Relaxed structures: Fm-3m SrF2(111) on Pnma SrGd2O4(100)

6 cells of SrF2(111) on 2 of SrGd2O4(100), with [1-21] along [010]; the film is strained by −2.2% and −2.4% in the plane and +2.2% along its normal. The learned potential PET-MAD placed the film on the substrate, for up to three pairs of terminations. DFT then relaxed up to 6 Å on each side of the interface, with the rest of the substrate held and the rest of the film rigid, and the same atoms of each slab alone.

The interface (72 F, 32 Gd, 64 O and 52 Sr atoms), relaxed in r2SCAN+rVV10:
220
Lattice="6.9009 0 0 0 11.9805 0 0 0 53.76" pbc="T T F"
Sr 0.867 7.939 6.954
Sr 4.317 7.939 6.954
O 2.589 9.642 7.189
O 6.04 9.642 7.189
O 2.587 6.229 7.868
O 6.037 6.229 7.868
Gd 0.861 10.694 8.399
Gd 4.311 10.694 8.399
O 0.863 0.871 8.578
O 4.314 0.871 8.578
Gd 0.864 4.712 8.599
Gd 4.314 4.712 8.599
O 2.589 3.558 9.188
O 6.04 3.558 9.188
O 0.864 8.555 9.381
O 4.314 8.555 9.381
Gd 2.588 1.353 9.841
Gd 6.039 1.353 9.841
O 2.588 11.008 9.944
O 6.039 11.008 9.944
Gd 2.589 7.381 10.006
Gd 6.04 7.381 10.006
O 0.861 5.789 10.464
O 4.311 5.789 10.464
O 0.863 2.147 11.357
O 4.314 2.147 11.357
Sr 2.587 4.106 11.744
Sr 6.038 4.106 11.744
Sr 0.864 10.271 11.695
Sr 4.314 10.271 11.695
O 2.587 8.071 12.087
O 6.038 8.071 12.087
O 2.588 11.764 12.896
O 6.038 11.764 12.896
Gd 0.863 7.316 13.374
Gd 4.313 7.316 13.374
Gd 0.863 1.348 13.459
Gd 4.313 1.348 13.459
O 0.863 5.039 13.478
O 4.313 5.039 13.478
O 2.588 2.597 14.099
O 6.038 2.597 14.099
O 0.863 9.384 14.314
O 4.313 9.384 14.314
O 2.588 6.941 14.935
O 6.038 6.941 14.935
Gd 2.588 4.664 15.039
Gd 6.038 4.664 15.039
Gd 2.588 10.633 14.954
Gd 6.038 10.633 14.954
O 0.863 0.216 15.518
O 4.313 0.216 15.518
O 0.863 3.839 16.361
O 4.313 3.839 16.361
Sr 2.588 1.79 16.72
Sr 6.038 1.79 16.72
Sr 0.863 7.78 16.72
Sr 4.313 7.78 16.72
O 2.588 9.829 17.08
O 6.038 9.829 17.08
O 2.588 6.207 17.923
O 6.038 6.207 17.923
Gd 0.863 10.654 18.401
Gd 4.313 10.654 18.401
O 0.863 0.951 18.506
O 4.313 0.951 18.506
Gd 0.863 4.642 18.486
Gd 4.313 4.642 18.486
O 2.588 3.394 19.126
O 6.038 3.394 19.126
O 0.863 8.587 19.341
O 4.313 8.587 19.341
Gd 2.588 7.338 19.981
Gd 6.038 7.338 19.981
O 2.588 11.03 19.962
O 6.038 11.03 19.962
Gd 2.588 1.326 20.066
Gd 6.038 1.326 20.066
O 0.863 5.774 20.545
O 4.313 5.774 20.545
O 0.869 2.144 21.347
O 4.306 2.135 21.369
Sr 2.585 4.279 21.731
Sr 0.855 10.098 21.726
Sr 4.32 10.119 21.732
Sr 6.041 4.274 21.797
O 2.576 8.168 22.122
O 6.045 8.171 22.122
O 2.598 11.744 23.005
O 6.026 11.735 23.04
Gd 0.855 1.335 23.395
Gd 4.331 1.363 23.421
O 4.327 5.049 23.543
O 0.836 5.062 23.562
Gd 0.865 7.376 23.643
Gd 4.302 7.373 23.607
O 6.052 2.643 24.002
O 2.577 2.559 24.095
O 0.88 9.543 24.349
O 4.293 9.553 24.304
Gd 2.576 4.697 25.042
O 2.602 6.881 24.957
O 6.015 6.969 25.006
Gd 2.586 10.725 24.953
Gd 6.029 10.614 25.053
Gd 6.013 4.809 25.173
O 0.848 0.299 25.541
O 4.349 0.265 25.646
Sr 6.115 1.949 26.281
O 4.298 3.662 26.408
O 0.864 3.893 26.419
Sr 2.626 1.871 26.462
F 5.88 9.775 27.515
F 5.77 5.486 27.984
F 2.291 11.438 27.99
F 2.229 7.378 28.068
F 5.734 1.373 28.519
F 2.341 3.09 28.591
Sr 1.146 5.251 28.669
Sr 4.55 7.386 28.656
Sr 1.122 9.32 28.874
Sr 4.625 3.571 28.99
Sr 4.569 11.322 28.98
Sr 1.095 1.265 29.391
F 3.434 5.494 29.749
F 6.76 7.469 29.701
F 3.465 9.337 29.701
F 6.885 3.388 29.906
F 6.856 11.203 29.908
F 3.421 1.203 29.967
F 1.112 5.38 31.411
F 4.565 7.365 31.43
F 1.161 9.318 31.42
F 4.552 3.381 31.492
F 4.584 11.286 31.499
F 1.095 1.331 31.691
Sr 3.397 5.378 32.31
Sr 6.858 7.335 32.278
Sr 3.423 9.313 32.343
Sr 3.46 1.354 32.411
Sr 6.865 3.405 32.391
Sr 6.86 11.279 32.428
F 5.72 1.351 33.236
F 2.27 3.347 33.236
F 5.72 5.344 33.236
F 2.27 7.341 33.236
F 5.72 9.338 33.236
F 2.27 11.334 33.236
F 3.418 1.352 34.889
F 6.869 3.349 34.889
F 3.418 5.346 34.889
F 6.869 7.343 34.889
F 3.418 9.339 34.889
F 6.869 11.336 34.889
Sr 5.72 1.352 35.766
Sr 2.269 3.349 35.766
Sr 5.72 5.346 35.766
Sr 2.269 7.342 35.766
Sr 5.72 9.339 35.766
Sr 2.269 11.336 35.766
F 1.12 1.351 36.643
F 4.57 3.347 36.643
F 1.12 5.344 36.643
F 4.57 7.341 36.643
F 1.12 9.338 36.643
F 4.57 11.334 36.643
F 5.718 1.352 38.296
F 2.268 3.349 38.296
F 5.718 5.346 38.296
F 2.268 7.343 38.296
F 5.718 9.339 38.296
F 2.268 11.336 38.296
Sr 1.119 1.352 39.173
Sr 4.57 3.349 39.173
Sr 1.119 5.346 39.173
Sr 4.57 7.342 39.173
Sr 1.119 9.339 39.173
Sr 4.57 11.336 39.173
F 3.42 1.351 40.05
F 6.87 3.347 40.05
F 3.42 5.344 40.05
F 6.87 7.341 40.05
F 3.42 9.338 40.05
F 6.87 11.334 40.05
F 1.118 1.352 41.703
F 4.568 3.349 41.703
F 1.118 5.346 41.703
F 4.568 7.343 41.703
F 1.118 9.339 41.703
F 4.568 11.336 41.703
Sr 3.418 1.352 42.583
Sr 6.869 3.349 42.583
Sr 3.418 5.346 42.583
Sr 6.869 7.342 42.583
Sr 3.418 9.339 42.583
Sr 6.869 11.336 42.583
F 5.721 1.351 43.464
F 2.271 3.348 43.464
F 5.721 5.345 43.464
F 2.271 7.341 43.464
F 5.721 9.338 43.464
F 2.271 11.335 43.464
F 3.42 1.35 45.085
F 6.871 3.347 45.085
F 3.42 5.343 45.085
F 6.871 7.34 45.085
F 3.42 9.337 45.085
F 6.871 11.334 45.085
Sr 5.72 1.349 45.971
Sr 2.27 3.346 45.971
Sr 5.72 5.343 45.971
Sr 2.27 7.34 45.971
Sr 5.72 9.336 45.971
Sr 2.27 11.333 45.971
F 1.121 1.349 46.843
F 4.572 3.346 46.843
F 1.121 5.343 46.843
F 4.572 7.34 46.843
F 1.121 9.336 46.843
F 4.572 11.333 46.843

The strained slab of Fm-3m SrF2(111) alone (72 F and 36 Sr atoms), relaxed in r2SCAN+rVV10:
108
Lattice="6.9009 0 0 0 11.9805 0 0 0 32" pbc="T T F"
F 5.721 1.346 6.626
F 2.271 3.343 6.626
F 5.721 5.34 6.626
F 2.271 7.337 6.626
F 5.721 9.333 6.626
F 2.271 11.33 6.626
Sr 1.121 1.345 7.498
Sr 4.571 3.342 7.498
Sr 1.121 5.339 7.498
Sr 4.571 7.335 7.498
Sr 1.121 9.332 7.498
Sr 4.571 11.329 7.498
F 3.422 1.344 8.385
F 6.872 3.341 8.385
F 3.422 5.338 8.385
F 6.872 7.334 8.385
F 3.422 9.331 8.385
F 6.872 11.328 8.385
F 1.119 1.345 10.005
F 4.569 3.342 10.005
F 1.119 5.339 10.005
F 4.569 7.335 10.005
F 1.119 9.332 10.005
F 4.569 11.329 10.005
Sr 3.419 1.345 10.887
Sr 6.87 3.341 10.887
Sr 3.419 5.338 10.887
Sr 6.87 7.335 10.887
Sr 3.419 9.332 10.887
Sr 6.87 11.328 10.887
F 5.72 1.344 11.767
F 2.27 3.341 11.767
F 5.72 5.338 11.767
F 2.27 7.335 11.767
F 5.72 9.331 11.767
F 2.27 11.328 11.767
F 3.418 1.346 13.42
F 6.869 3.343 13.42
F 3.418 5.34 13.42
F 6.869 7.337 13.42
F 3.418 9.333 13.42
F 6.869 11.33 13.42
Sr 5.72 1.346 14.297
Sr 2.27 3.343 14.297
Sr 5.72 5.34 14.297
Sr 2.27 7.336 14.297
Sr 5.72 9.333 14.297
Sr 2.27 11.33 14.297
F 1.12 1.344 15.173
F 4.57 3.341 15.173
F 1.12 5.338 15.173
F 4.57 7.335 15.173
F 1.12 9.331 15.173
F 4.57 11.328 15.173
F 5.718 1.346 16.827
F 2.268 3.343 16.827
F 5.718 5.34 16.827
F 2.268 7.337 16.827
F 5.718 9.333 16.827
F 2.268 11.33 16.827
Sr 1.119 1.346 17.704
Sr 4.57 3.343 17.704
Sr 1.119 5.34 17.704
Sr 4.57 7.336 17.704
Sr 1.119 9.333 17.704
Sr 4.57 11.33 17.704
F 3.42 1.344 18.58
F 6.87 3.341 18.58
F 3.42 5.338 18.58
F 6.87 7.335 18.58
F 3.42 9.331 18.58
F 6.87 11.328 18.58
F 1.118 1.346 20.234
F 4.568 3.343 20.234
F 1.118 5.34 20.234
F 4.568 7.337 20.234
F 1.118 9.333 20.234
F 4.568 11.33 20.234
Sr 3.419 1.346 21.113
Sr 6.869 3.343 21.113
Sr 3.419 5.34 21.113
Sr 6.869 7.336 21.113
Sr 3.419 9.333 21.113
Sr 6.869 11.33 21.113
F 5.721 1.345 21.995
F 2.271 3.342 21.995
F 5.721 5.339 21.995
F 2.271 7.335 21.995
F 5.721 9.332 21.995
F 2.271 11.329 21.995
F 3.42 1.344 23.616
F 6.871 3.341 23.616
F 3.42 5.337 23.616
F 6.871 7.334 23.616
F 3.42 9.331 23.616
F 6.871 11.328 23.616
Sr 5.721 1.343 24.501
Sr 2.27 3.34 24.501
Sr 5.721 5.337 24.501
Sr 2.27 7.333 24.501
Sr 5.721 9.33 24.501
Sr 2.27 11.327 24.501
F 1.121 1.343 25.374
F 4.572 3.34 25.374
F 1.121 5.337 25.374
F 4.572 7.334 25.374
F 1.121 9.33 25.374
F 4.572 11.327 25.374
